Relaxed structures: R-3c AlF3(10-14) on Pm-3m KZnF3(110)

2 cells of AlF3(10-14) on 3 of KZnF3(110), with [20-2-1] along [1-11]; the film is strained by +3.0% and +0.9% in the plane and −1.1% along its normal. The learned potential PET-MAD placed the film on the substrate, for up to three pairs of terminations. DFT then relaxed up to 6 Å on each side of the interface, with the rest of the substrate held and the rest of the film rigid, and the same atoms of each slab alone.

The interface (32 Al, 159 F, 21 K and 21 Zn atoms), relaxed in r2SCAN+rVV10:
233
Lattice="4.0344 5.7055 0 -8.0688 5.7055 0 0 0 53.76" pbc="T T F"
F -6.051 4.292 6.979
F -2.017 4.292 6.979
F 2.018 4.292 6.979
F -0.003 2.564 8.138
K -4.035 5.515 8.056
K -0.001 5.515 8.056
F -4.037 8.27 8.138
F -0.003 8.27 8.138
K -4.035 11.221 8.056
Zn -2.019 2.871 8.196
Zn 2.015 2.871 8.196
Zn -2.019 8.576 8.196
F -6.052 6.984 9.39
F -2.017 6.984 9.39
F 2.017 6.984 9.39
F -2.02 4.135 9.738
F 2.014 4.135 9.738
F -2.02 9.84 9.738
F 0 0.022 10.985
K 0 2.811 11.011
Zn -6.052 5.703 10.981
F -4.034 5.727 10.985
Zn -2.018 5.703 10.981
F 0 5.727 10.985
Zn 2.017 5.703 10.981
K -4.035 8.517 11.011
K 0 8.517 11.011
F -2.017 1.426 12.416
F -6.052 4.279 12.416
F -2.017 4.279 12.416
F 2.017 4.279 12.416
F -6.052 7.132 12.416
F -2.017 7.132 12.416
K 0 0 13.843
F -4.034 2.853 13.843
Zn -2.017 2.853 13.843
F 0 2.853 13.843
Zn 2.017 2.853 13.843
K -4.034 5.705 13.843
K 0 5.706 13.843
F -4.034 8.558 13.843
Zn -2.017 8.558 13.843
F -2.017 1.426 15.269
F -6.052 4.279 15.269
F -2.017 4.279 15.269
F 2.017 4.279 15.269
F -6.052 7.132 15.269
F -2.017 7.132 15.269
F 0 0 16.695
K -4.034 2.853 16.695
K 0 2.853 16.695
Zn -6.052 5.705 16.695
F -4.034 5.705 16.695
Zn -2.017 5.706 16.695
F 0 5.706 16.695
Zn 2.017 5.706 16.695
K -4.034 8.558 16.695
F -2.017 1.426 18.122
F -6.052 4.279 18.122
F -2.017 4.279 18.122
F 2.017 4.279 18.122
F -6.052 7.132 18.122
F -2.017 7.132 18.122
K 0 0 19.548
F -4.034 2.853 19.548
Zn -2.017 2.853 19.548
F 0 2.853 19.548
Zn 2.017 2.853 19.548
K -4.034 5.705 19.548
K 0 5.706 19.548
F -4.034 8.558 19.548
Zn -2.017 8.558 19.548
F -2.017 1.426 20.974
F -6.052 4.279 20.974
F -2.017 4.279 20.974
F 2.017 4.279 20.974
F -6.052 7.132 20.974
F -2.017 7.132 20.974
K 0.014 2.876 22.228
F -0.017 0.047 22.295
F -3.983 5.729 22.345
K -3.989 8.556 22.345
Zn -6.004 5.679 22.368
F -0.048 5.701 22.435
Zn 1.991 5.742 22.395
K -0.072 8.53 22.388
Zn -2.026 5.71 22.512
F -5.918 7.145 23.711
F -5.965 4.234 23.752
F -2.274 4.153 23.848
F 1.991 4.355 23.803
F 1.856 7.157 23.92
F -2.028 7.019 24.141
F 0.042 2.689 24.751
K -7.796 5.759 24.822
F -4.125 8.746 24.928
Zn 2.003 2.875 25.144
K -4.221 5.371 25.238
Zn -1.775 2.888 25.282
K 0.451 5.665 25.482
Zn -2.526 8.258 25.753
F -0.708 8.473 26.33
F -1.589 4.546 26.422
F -5.566 7.123 26.48
F 2.831 5.303 26.609
F -2.824 10.095 26.843
F -2.53 2.038 26.877
F 1.11 3.357 26.915
F -2.83 6.647 26.993
F 0.54 1.009 27.922
F -0.525 6.407 27.874
Al 0.089 8.147 27.942
Al -4.145 10.707 27.941
F -3.461 4.193 27.967
Al -2.02 5.338 27.968
Al -6.153 7.895 27.997
F -4.716 8.997 28.075
F -1.064 4.12 28.921
F -1.376 8.579 28.909
F 2.6 5.629 29.036
F -5.152 6.766 28.993
F 1.229 3.03 29.431
F 1.002 7.678 29.395
F -3.082 10.433 29.395
F -2.685 6.03 29.463
F -0.782 1.986 30.443
Al -0.125 3.659 30.424
F 0.539 5.334 30.437
Al 1.922 6.489 30.437
F -3.479 8.166 30.423
Al -2.109 9.34 30.418
F -4.761 4.798 30.462
Al -4.141 6.493 30.451
F -1.518 4.208 31.43
F -5.534 7.054 31.446
F -1.136 8.204 31.427
F 2.891 5.372 31.464
F 0.854 3.263 31.901
F -3.177 6.122 31.924
F 1.218 7.285 31.898
F -2.812 10.138 31.889
F 0.47 0.963 32.908
F -3.564 3.815 32.908
Al -2.188 4.983 32.916
F -0.815 6.15 32.915
Al -6.222 7.836 32.916
Al -0.169 7.836 32.914
F -4.849 9.003 32.915
Al -4.203 10.688 32.914
F -1.204 3.824 33.903
F 2.455 5.53 33.905
F -5.238 6.677 33.903
F -1.58 8.382 33.905
F 1.165 2.904 34.393
F -2.869 5.757 34.393
F 0.787 7.453 34.391
F -3.248 10.306 34.391
F -0.898 1.754 35.382
Al -0.252 3.439 35.381
F -4.933 4.606 35.382
F 0.387 5.124 35.375
Al -4.287 6.292 35.381
Al 1.763 6.292 35.383
F -3.647 7.977 35.375
Al -2.271 9.145 35.383
F -1.663 3.986 36.371
F 2.748 5.133 36.37
F -5.697 6.838 36.371
F -1.287 7.986 36.37
F 0.704 3.057 36.857
F -3.331 5.909 36.857
F 1.082 7.066 36.86
F -2.952 9.919 36.86
F 0.304 0.728 37.841
F -3.73 3.58 37.841
Al -2.354 4.748 37.849
F -0.981 5.915 37.848
Al -6.389 7.601 37.849
Al -0.335 7.601 37.847
F -5.016 8.768 37.848
Al -4.37 10.453 37.847
F -1.37 3.589 38.836
F 2.288 5.295 38.838
F -5.404 6.442 38.836
F -1.746 8.147 38.838
F 0.999 2.669 39.326
F -3.035 5.522 39.326
F 0.62 7.218 39.324
F -3.414 10.071 39.324
F -1.064 1.519 40.315
Al -0.418 3.204 40.314
F -5.099 4.371 40.315
F 0.221 4.889 40.307
Al -4.453 6.057 40.314
Al 1.597 6.057 40.316
F -3.814 7.742 40.307
Al -2.437 8.909 40.316
F -1.834 3.756 41.303
F 2.569 4.898 41.314
F -5.868 6.608 41.303
F -1.465 7.751 41.314
F 0.516 2.836 41.817
F -3.518 5.688 41.817
F 0.949 6.819 41.822
F -3.086 9.672 41.822
F 0.144 0.509 42.751
F -3.891 3.362 42.751
Al -2.524 4.54 42.78
F -1.136 5.687 42.754
Al -6.558 7.393 42.78
Al -0.472 7.369 42.784
F -5.17 8.54 42.754
Al -4.507 10.222 42.784
F -1.608 3.387 43.783
F 2.174 4.987 43.811
F -5.643 6.24 43.783
F -1.861 7.84 43.811
F 0.883 2.422 44.325
F -3.152 5.274 44.325
F 0.44 7.022 44.327
F -3.594 9.875 44.327
F -1.195 1.317 45.042
F -5.23 4.17 45.042
F 0.108 4.672 45.046
F -3.927 7.525 45.046
Al -0.58 3.013 45.172
Al -4.614 5.866 45.172
Al 1.474 5.851 45.19
Al -2.56 8.703 45.19
F -1.14 3.226 46.696
F -5.175 6.079 46.696
F 1.752 5.497 46.78
F -2.282 8.35 46.78

The strained slab of R-3c AlF3(10-14) alone (32 Al and 96 F atoms), relaxed in r2SCAN+rVV10:
128
Lattice="4.0344 5.7055 0 -8.0688 5.7055 0 0 0 33.6" pbc="T T F"
F 1.726 2.663 6.663
F -2.491 5.707 6.745
F 0.611 7.798 6.75
F -3.647 10.753 6.672
Al -2.08 5.209 8.249
Al -6.072 8.032 8.239
Al -0.004 8.024 8.249
Al -4.074 10.901 8.241
F 0.622 1.169 8.396
F -3.43 4.019 8.371
F -0.683 6.357 8.371
F -4.716 9.221 8.398
F -1.038 4.018 9.086
F 2.539 5.775 9.095
F -5.044 6.857 9.099
F -1.472 8.602 9.092
F 1.267 3.197 9.606
F -3.017 10.507 9.614
F -2.748 6.035 9.658
F 0.996 7.671 9.66
Al -0.121 3.674 10.623
Al -4.149 6.522 10.642
Al 1.924 6.508 10.638
Al -2.106 9.354 10.626
F -0.748 1.988 10.656
F -4.78 4.832 10.662
F 0.541 5.353 10.656
F -3.491 8.204 10.66
F -1.53 4.223 11.604
F 2.913 5.357 11.604
F -5.564 7.068 11.608
F -1.119 8.206 11.603
F 0.856 3.279 12.098
F -3.183 6.141 12.122
F 1.238 7.286 12.118
F -2.802 10.142 12.104
F 0.465 0.967 13.094
F -3.57 3.82 13.094
Al -2.193 4.988 13.102
F -0.821 6.155 13.101
Al -6.228 7.84 13.102
Al -0.175 7.84 13.1
F -4.855 9.008 13.101
Al -4.209 10.693 13.1
F -1.209 3.829 14.089
F 2.449 5.534 14.09
F -5.244 6.681 14.089
F -1.585 8.387 14.09
F 1.16 2.909 14.579
F -2.875 5.762 14.579
F 0.781 7.458 14.576
F -3.253 10.311 14.576
F -0.904 1.758 15.567
Al -0.258 3.444 15.566
F -4.938 4.611 15.567
F 0.381 5.129 15.56
Al -4.292 6.296 15.566
Al 1.758 6.296 15.568
F -3.653 7.981 15.56
Al -2.277 9.149 15.568
F -1.668 3.99 16.557
F 2.742 5.138 16.555
F -5.703 6.843 16.557
F -1.292 7.99 16.555
F 0.698 3.061 17.043
F -3.336 5.914 17.043
F 1.076 7.071 17.045
F -2.958 9.923 17.045
F 0.298 0.732 18.027
F -3.736 3.585 18.027
Al -2.36 4.753 18.035
F -0.987 5.92 18.034
Al -6.394 7.605 18.035
Al -0.341 7.605 18.033
F -5.021 8.773 18.034
Al -4.375 10.458 18.033
F -1.375 3.594 19.022
F 2.283 5.299 19.023
F -5.41 6.446 19.022
F -1.752 8.152 19.023
F 0.993 2.674 19.512
F -3.041 5.527 19.512
F 0.615 7.223 19.509
F -3.42 10.075 19.509
F -1.07 1.523 20.5
Al -0.424 3.208 20.499
F -5.104 4.376 20.5
F 0.215 4.894 20.493
Al -4.458 6.061 20.499
Al 1.591 6.061 20.501
F -3.819 7.747 20.493
Al -2.443 8.914 20.501
F -1.84 3.76 21.488
F 2.563 4.903 21.5
F -5.874 6.613 21.488
F -1.471 7.755 21.5
F 0.51 2.84 22.003
F -3.524 5.693 22.003
F 0.943 6.824 22.007
F -3.091 9.677 22.007
F 0.138 0.514 22.936
F -3.896 3.367 22.936
F -1.141 5.692 22.939
F -5.176 8.545 22.939
Al -2.529 4.545 22.966
Al -6.564 7.398 22.966
Al -0.478 7.373 22.97
Al -4.512 10.226 22.97
F -1.614 3.392 23.968
F 2.168 4.992 23.997
F -5.648 6.245 23.968
F -1.866 7.845 23.997
F 0.877 2.426 24.511
F -3.157 5.279 24.511
F 0.435 7.027 24.512
F -3.6 9.879 24.512
F -1.201 1.321 25.228
F -5.235 4.174 25.228
F 0.102 4.677 25.232
F -3.932 7.529 25.232
Al -0.585 3.018 25.357
Al -4.62 5.87 25.357
Al 1.468 5.855 25.375
Al -2.566 8.708 25.375
F -1.146 3.231 26.881
F -5.18 6.083 26.881
F 1.746 5.502 26.965
F -2.288 8.355 26.965

The interface (32 Al, 159 F, 21 K and 21 Zn atoms), relaxed in r2SCAN+rVV10:
233
Lattice="4.0344 5.7055 0 -8.0688 5.7055 0 0 0 53.76" pbc="T T F"
F -6.051 4.292 6.898
F -2.017 4.292 6.898
F 2.018 4.292 6.898
K -4.035 5.515 7.974
K -0.001 5.515 7.974
K -4.035 11.221 7.974
F -0.003 2.564 8.056
Zn -2.019 2.871 8.114
Zn 2.015 2.871 8.114
F -4.037 8.27 8.056
F -0.003 8.27 8.056
Zn -2.019 8.576 8.114
F -6.052 6.984 9.308
F -2.017 6.984 9.308
F 2.017 6.984 9.308
F -2.02 4.135 9.657
F 2.014 4.135 9.657
F -2.02 9.84 9.657
F 0 0.022 10.904
K 0 2.811 10.93
Zn -6.052 5.703 10.899
F -4.034 5.727 10.904
Zn -2.018 5.703 10.899
F 0 5.727 10.904
Zn 2.017 5.703 10.899
K -4.035 8.517 10.93
K 0 8.517 10.93
F -2.017 1.426 12.335
F -6.052 4.279 12.335
F -2.017 4.279 12.335
F 2.017 4.279 12.335
F -6.052 7.132 12.335
F -2.017 7.132 12.335
K 0 0 13.761
F -4.034 2.853 13.761
Zn -2.017 2.853 13.761
F 0 2.853 13.761
Zn 2.017 2.853 13.761
K -4.034 5.705 13.761
K 0 5.706 13.761
F -4.034 8.558 13.761
Zn -2.017 8.558 13.761
F -2.017 1.426 15.187
F -6.052 4.279 15.187
F -2.017 4.279 15.187
F 2.017 4.279 15.187
F -6.052 7.132 15.187
F -2.017 7.132 15.187
F 0 0 16.614
K -4.034 2.853 16.614
K 0 2.853 16.614
Zn -6.052 5.705 16.614
F -4.034 5.705 16.614
Zn -2.017 5.706 16.614
F 0 5.706 16.614
Zn 2.017 5.706 16.614
K -4.034 8.558 16.614
F -2.017 1.426 18.04
F -6.052 4.279 18.04
F -2.017 4.279 18.04
F 2.017 4.279 18.04
F -6.052 7.132 18.04
F -2.017 7.132 18.04
K 0 0 19.467
F -4.034 2.853 19.467
Zn -2.017 2.853 19.467
F 0 2.853 19.467
Zn 2.017 2.853 19.467
K -4.034 5.705 19.467
K 0 5.706 19.467
F -4.034 8.558 19.467
Zn -2.017 8.558 19.467
F -2.017 1.426 20.893
F -6.052 4.279 20.893
F -2.017 4.279 20.893
F 2.017 4.279 20.893
F -6.052 7.132 20.893
F -2.017 7.132 20.893
K 0.011 2.844 22.275
K -4.03 2.862 22.318
Zn -6.039 5.695 22.337
F -4.019 5.708 22.287
Zn -2.023 5.712 22.3
F -0.018 5.739 22.275
Zn 2.012 5.707 22.306
K -4.048 8.557 22.293
F -4.03 11.385 22.295
F -2.021 1.457 23.671
F -5.972 4.223 23.721
F -1.989 4.331 23.756
F 1.891 4.354 23.816
F -5.981 7.099 23.791
F -2.057 7.07 23.845
F 0.012 2.668 24.927
F -4.085 8.876 24.908
K -0.009 0.046 25.004
K 0.04 5.835 25.018
F -3.928 2.784 25.113
Zn -1.941 2.91 25.127
K -4.093 5.522 25.138
Zn 1.973 2.904 25.222
Zn -2.173 8.454 25.191
F 2.017 7.047 26.471
F -1.399 4.383 26.602
F -5.332 7.509 26.631
F -1.673 9.671 26.565
F -2.852 7.082 26.792
F 1.13 4.017 26.86
F -7.298 5.777 27.328
Al -0.223 4.292 27.987
F 0.396 6.076 28.003
Al -4.188 7.356 27.99
Al -6.31 4.601 28.108
F -4.77 5.624 28.097
F -3.651 9.076 28.081
F -0.812 2.58 28.203
Al 1.879 7.096 28.193
F -1.264 9.055 29.026
F -1.555 4.91 29.058
F 2.794 5.961 29.099
F -5.567 7.808 29.106
F -2.991 2.399 29.345
F 0.822 3.997 29.446
F -3.16 6.902 29.426
F -6.858 5.203 29.711
F 0.373 1.719 30.52
Al 1.765 2.885 30.52
F -3.63 4.583 30.49
Al -2.263 5.762 30.487
F -0.898 6.944 30.513
Al -0.309 8.642 30.487
Al 3.803 5.728 30.609
F -4.933 9.768 30.638
F -1.296 4.643 31.538
F 2.368 6.313 31.534
F -1.667 9.175 31.538
F -5.355 7.459 31.56
F -3.31 2.507 31.931
F 1.043 3.691 31.977
F -2.983 6.565 31.954
F -7.386 5.414 32.102
F -0.973 2.558 33.012
Al -0.327 4.243 33.012
F -5.007 5.41 33.012
F 0.313 5.928 33.005
Al -4.361 7.096 33.012
Al 1.689 7.096 33.013
F -3.722 8.781 33.005
Al -2.345 9.949 33.013
F -1.737 4.79 34.002
F 2.673 5.937 34
F -5.772 7.643 34.002
F -1.361 8.79 34
F -3.027 2.164 34.49
F 0.629 3.861 34.488
F -7.061 5.017 34.49
F -3.405 6.713 34.488
F 0.229 1.532 35.472
Al 1.606 2.699 35.48
F -3.805 4.384 35.472
Al -2.429 5.552 35.48
Al 3.625 5.552 35.478
F -1.056 6.719 35.479
Al -0.41 8.405 35.478
F -5.09 9.572 35.479
F -1.444 4.393 36.467
F 2.214 6.099 36.468
F -5.479 7.246 36.467
F -1.82 8.951 36.468
F 0.925 3.473 36.957
F -3.11 6.326 36.957
F 0.546 8.022 36.954
F -3.488 10.875 36.954
F -1.139 2.323 37.945
Al -0.493 4.008 37.944
F -5.173 5.176 37.945
F 0.146 5.693 37.938
Al -4.527 6.861 37.944
Al 1.523 6.861 37.946
F -3.888 8.546 37.938
Al -2.512 9.714 37.946
F -1.903 4.555 38.935
F 2.507 5.702 38.933
F -5.938 7.407 38.935
F -1.527 8.555 38.933
F 0.463 3.625 39.421
F -3.571 6.478 39.421
F 0.841 7.635 39.423
F -3.193 10.488 39.423
F 0.063 1.297 40.405
Al 1.44 2.464 40.413
F -3.971 4.149 40.405
Al -2.595 5.317 40.413
Al 3.458 5.317 40.411
F -1.222 6.484 40.412
Al -0.576 8.169 40.411
F -5.256 9.337 40.412
F -1.612 4.166 41.414
F 2.043 5.867 41.406
F -5.646 7.018 41.414
F -1.991 8.72 41.406
F 0.774 3.231 41.91
F -3.26 6.083 41.91
F 0.37 7.806 41.91
F -3.664 10.659 41.91
F -1.291 2.099 42.859
Al -0.634 3.781 42.886
F -5.326 4.952 42.859
F -0.012 5.474 42.856
Al -4.669 6.633 42.886
Al 1.355 6.655 42.88
F -4.047 8.327 42.856
Al -2.679 9.508 42.88
F -2.025 4.26 43.892
F 2.271 5.503 43.883
F -6.059 7.112 43.892
F -1.764 8.355 43.883
F 0.272 3.438 44.426
F -3.762 6.29 44.426
F 0.724 7.399 44.416
F -3.311 10.252 44.416
F -0.071 1.093 45.141
F -4.105 3.946 45.141
F -1.373 6.295 45.141
F -5.407 9.148 45.141
Al 1.311 2.255 45.283
Al -2.724 5.108 45.283
Al 3.3 5.131 45.276
Al -0.735 7.983 45.276
F -2.39 4.699 46.839
F 2.801 5.311 46.829
F -6.424 7.552 46.839
F -1.234 8.163 46.829

The strained slab of R-3c AlF3(10-14) alone (32 Al and 96 F atoms), relaxed in r2SCAN+rVV10:
128
Lattice="4.0344 5.7055 0 -8.0688 5.7055 0 0 0 33.6" pbc="T T F"
F -2.535 2.026 6.725
F -3.673 7.116 6.732
F 0.524 4.173 6.8
F -6.729 5.033 6.806
Al -2.201 1.596 8.267
Al -0.136 4.425 8.277
Al -6.268 4.481 8.278
Al -4.214 7.3 8.266
F -0.827 2.766 8.418
F -4.868 5.621 8.389
F 0.467 6.126 8.389
F -3.573 8.987 8.413
F -1.614 5.018 9.102
F 2.863 6.119 9.119
F -5.675 7.879 9.116
F -1.186 8.993 9.111
F -2.916 2.445 9.647
F -3.179 6.909 9.646
F 0.856 4.075 9.692
F -6.93 5.299 9.693
Al -2.254 5.757 10.643
Al -0.273 8.638 10.647
F 0.393 1.753 10.7
Al 1.778 2.907 10.666
F -3.641 4.608 10.665
Al 3.763 5.78 10.667
F -0.903 6.952 10.671
F -4.923 9.791 10.698
F -1.262 4.613 11.621
F 2.347 6.333 11.624
F -5.301 7.462 11.626
F -1.683 9.189 11.622
F -3.337 2.537 12.129
F 1.089 3.686 12.146
F -7.37 5.397 12.145
F -2.954 6.531 12.129
F -0.972 2.558 13.122
Al -0.326 4.244 13.121
F -5.006 5.411 13.122
F 0.314 5.929 13.114
Al -4.36 7.096 13.121
Al 1.69 7.097 13.123
F -3.721 8.782 13.114
Al -2.345 9.949 13.123
F -1.736 4.79 14.111
F 2.674 5.938 14.11
F -5.771 7.643 14.111
F -1.36 8.79 14.11
F -3.026 2.165 14.6
F 0.63 3.861 14.597
F -7.06 5.018 14.6
F -3.404 6.714 14.597
F 0.23 1.532 15.581
Al 1.607 2.7 15.589
F -3.804 4.385 15.581
Al -2.428 5.553 15.589
Al 3.626 5.553 15.587
F -1.055 6.72 15.588
Al -0.409 8.405 15.587
F -5.089 9.573 15.588
F -1.444 4.394 16.576
F 2.215 6.099 16.578
F -5.478 7.247 16.576
F -1.82 8.952 16.578
F 0.925 3.474 17.066
F -3.109 6.327 17.066
F 0.547 8.023 17.064
F -3.488 10.876 17.064
F 0.147 5.694 18.047
F -3.887 8.547 18.047
F -1.138 2.323 18.055
Al -0.492 4.009 18.054
F -5.172 5.176 18.055
Al -4.526 6.861 18.054
Al 1.523 6.862 18.055
Al -2.511 9.714 18.055
F -1.903 4.555 19.044
F 2.508 5.703 19.043
F -5.937 7.408 19.044
F -1.527 8.555 19.043
F 0.464 3.626 19.53
F -3.571 6.479 19.53
F 0.842 7.636 19.533
F -3.192 10.488 19.533
F 0.064 1.297 20.514
Al 1.44 2.465 20.522
F -3.97 4.15 20.514
Al -2.594 5.318 20.522
Al 3.459 5.318 20.52
F -1.221 6.485 20.521
Al -0.575 8.17 20.52
F -5.255 9.338 20.521
F -1.611 4.166 21.523
F 2.044 5.868 21.515
F -5.646 7.019 21.523
F -1.99 8.72 21.515
F 0.775 3.231 22.02
F -3.259 6.084 22.02
F 0.371 7.807 22.019
F -3.663 10.66 22.019
F -1.291 2.1 22.969
Al -0.634 3.781 22.995
F -5.325 4.953 22.969
F -0.012 5.475 22.966
Al -4.668 6.634 22.995
Al 1.356 6.656 22.989
F -4.046 8.327 22.966
Al -2.678 9.509 22.989
F -2.024 4.261 24.001
F 2.271 5.503 23.992
F -6.059 7.113 24.001
F -1.763 8.356 23.992
F 0.273 3.438 24.536
F -3.761 6.291 24.536
F 0.724 7.4 24.525
F -3.31 10.253 24.525
F -1.372 6.296 25.25
F -5.407 9.149 25.25
F -0.07 1.094 25.25
F -4.104 3.947 25.25
Al 1.312 2.256 25.393
Al -2.723 5.108 25.393
Al 3.301 5.131 25.385
Al -0.734 7.984 25.385
F -2.389 4.7 26.948
F 2.801 5.311 26.939
F -6.424 7.553 26.948
F -1.233 8.164 26.939

The interface (32 Al, 159 F, 21 K and 21 Zn atoms), relaxed in r2SCAN+rVV10:
233
Lattice="4.0344 5.7055 0 -8.0688 5.7055 0 0 0 53.76" pbc="T T F"
F -6.051 4.292 6.811
F -2.017 4.292 6.811
F 2.018 4.292 6.811
K -4.035 5.515 7.888
K -0.001 5.515 7.888
K -4.035 11.221 7.888
F -0.003 2.564 7.97
Zn -2.019 2.871 8.028
Zn 2.015 2.871 8.028
F -4.037 8.27 7.97
F -0.003 8.27 7.97
Zn -2.019 8.576 8.028
F -6.052 6.984 9.222
F -2.017 6.984 9.222
F 2.017 6.984 9.222
F -2.02 4.135 9.57
F 2.014 4.135 9.57
F -2.02 9.84 9.57
F 0 0.022 10.817
K 0 2.811 10.843
Zn -6.052 5.703 10.813
F -4.034 5.727 10.817
Zn -2.018 5.703 10.813
F 0 5.727 10.817
Zn 2.017 5.703 10.813
K -4.035 8.517 10.843
K 0 8.517 10.843
F -2.017 1.426 12.248
F -6.052 4.279 12.248
F -2.017 4.279 12.248
F 2.017 4.279 12.248
F -6.052 7.132 12.248
F -2.017 7.132 12.248
K 0 0 13.674
F -4.034 2.853 13.674
Zn -2.017 2.853 13.674
F 0 2.853 13.674
Zn 2.017 2.853 13.674
K -4.034 5.705 13.674
K 0 5.706 13.674
F -4.034 8.558 13.674
Zn -2.017 8.558 13.674
F -2.017 1.426 15.101
F -6.052 4.279 15.101
F -2.017 4.279 15.101
F 2.017 4.279 15.101
F -6.052 7.132 15.101
F -2.017 7.132 15.101
F 0 0 16.527
K -4.034 2.853 16.527
K 0 2.853 16.527
Zn -6.052 5.705 16.527
F -4.034 5.705 16.527
Zn -2.017 5.706 16.527
F 0 5.706 16.527
Zn 2.017 5.706 16.527
K -4.034 8.558 16.527
F -2.017 1.426 17.954
F -6.052 4.279 17.954
F -2.017 4.279 17.954
F 2.017 4.279 17.954
F -6.052 7.132 17.954
F -2.017 7.132 17.954
K 0 0 19.38
F -4.034 2.853 19.38
Zn -2.017 2.853 19.38
F 0 2.853 19.38
Zn 2.017 2.853 19.38
K -4.034 5.705 19.38
K 0 5.706 19.38
F -4.034 8.558 19.38
Zn -2.017 8.558 19.38
F -2.017 1.426 20.806
F -6.052 4.279 20.806
F -2.017 4.279 20.806
F 2.017 4.279 20.806
F -6.052 7.132 20.806
F -2.017 7.132 20.806
K -0.025 2.843 22.147
F 0.002 5.648 22.174
Zn -6.065 5.701 22.212
F -4.018 5.714 22.153
Zn -1.988 5.689 22.227
F 4.019 5.71 22.219
K 0.022 8.537 22.23
K -4.035 8.564 22.213
Zn 2.009 5.69 22.255
F -2.049 9.973 23.635
F -1.999 4.29 23.689
F -6.005 7.065 23.685
F -1.917 7.08 23.732
F 1.839 7.066 23.672
F 2.047 4.3 23.761
F -0.069 2.68 24.65
K -3.962 5.654 24.736
F -4.052 8.384 24.904
F -4.005 3.083 24.961
Zn -2.029 2.727 25.136
K -0.075 5.554 25.106
K -7.946 5.751 25.062
Zn -6.018 8.529 25.073
Zn -1.99 8.565 25.08
F 1.448 7 26.499
F -2.599 9.785 26.569
F 1.178 2.755 26.763
F -1.31 3.708 26.774
F -5.038 6.388 26.771
F 2.767 4.922 26.907
F -1.507 7.645 26.856
F 0.508 4.958 27.945
F -0.648 1.521 28.034
Al -0.044 3.225 27.98
Al 1.978 6.066 27.953
Al -2.136 8.88 28.026
F -4.697 4.325 28.103
Al -4.255 6.08 28.241
F -3.577 7.746 28.188
F -2.748 5.538 28.981
F 0.979 7.173 29.031
F -3.068 10.038 29.072
F 1.249 2.741 29.161
F -1.116 3.644 29.397
F -1.403 8.067 29.447
F 2.617 5.252 29.459
F -5.273 6.408 29.58
F -3.418 3.548 30.484
Al -2.057 4.717 30.489
F -0.71 5.895 30.514
Al -0.021 7.563 30.482
F -4.75 8.738 30.549
Al -4.099 10.427 30.509
F -7.516 6.421 30.576
Al -6.165 7.615 30.586
F -3.08 5.842 31.498
F 1.341 7.027 31.528
F -2.706 9.886 31.536
F 0.968 3.044 31.566
F -1.385 3.927 31.963
F 2.982 5.101 31.985
F -5.447 6.799 32.025
F -1.029 7.981 31.953
F -0.644 1.706 33.002
Al -0.001 3.389 33.004
F -4.678 4.559 33.002
F 0.641 5.076 32.995
Al -4.035 6.242 33.004
Al 2.017 6.241 33.002
F -3.393 7.929 32.995
Al -2.017 9.093 33.002
F 1.42 2.848 33.99
F -2.614 5.7 33.99
F 1.032 7.388 33.992
F -3.003 10.241 33.992
F -0.958 3.774 34.481
F 2.696 5.467 34.478
F -4.992 6.626 34.481
F -1.338 8.32 34.478
F -3.31 3.767 35.462
Al -1.934 4.932 35.468
F -0.56 6.102 35.469
F -7.344 6.62 35.462
Al -5.968 7.784 35.468
Al 0.082 7.786 35.47
F -4.595 8.955 35.469
Al -3.952 10.639 35.47
F 1.115 3.227 36.458
F -2.92 6.079 36.458
F 1.503 7.244 36.457
F -2.531 10.097 36.457
F -1.255 4.158 36.944
F 3.16 5.317 36.947
F -5.289 7.011 36.944
F -0.874 8.17 36.947
F -0.477 1.941 37.935
Al 0.166 3.624 37.936
F -4.512 4.794 37.935
F 0.808 5.311 37.928
Al -3.869 6.477 37.936
Al 2.183 6.476 37.935
F -3.227 8.164 37.928
Al -1.851 9.328 37.935
F 1.586 3.083 38.923
F -2.448 5.935 38.923
F 1.198 7.623 38.925
F -2.837 10.476 38.925
F -0.791 4.009 39.413
F 2.863 5.702 39.411
F -4.826 6.861 39.413
F -1.172 8.555 39.411
F -3.144 4.002 40.395
Al -1.768 5.167 40.401
F -0.394 6.338 40.402
F -7.178 6.855 40.395
Al -5.802 8.019 40.401
Al 0.249 8.021 40.403
F -4.429 9.19 40.402
Al -3.786 10.874 40.403
F -2.365 1.803 41.42
F 1.273 3.463 41.388
F -6.399 4.655 41.42
F -2.762 6.316 41.388
F -1.111 4.395 41.892
F 3.318 5.534 41.89
F -5.145 7.248 41.892
F -0.716 8.387 41.89
F 0.956 5.54 42.824
F -3.079 8.393 42.824
F -0.306 2.146 42.854
Al 0.304 3.849 42.863
F -4.34 4.999 42.854
Al -3.73 6.701 42.863
Al 2.348 6.686 42.877
Al -1.686 9.539 42.877
F -2.59 2.129 43.92
F 1.693 3.37 43.884
F -6.624 4.982 43.92
F -2.342 6.223 43.884
F -0.607 4.193 44.387
F 2.967 5.933 44.404
F -4.641 7.046 44.387
F -1.067 8.786 44.404
F -2.997 4.201 45.127
F -0.263 6.539 45.108
F -7.032 7.054 45.127
F -4.298 9.392 45.108
Al -1.627 5.354 45.259
Al -5.661 8.207 45.259
Al 0.372 8.228 45.296
Al -3.662 11.08 45.296
F -3.415 2.424 46.921
F -7.449 5.277 46.921
F -1.813 5.593 46.871
F -5.848 8.446 46.871
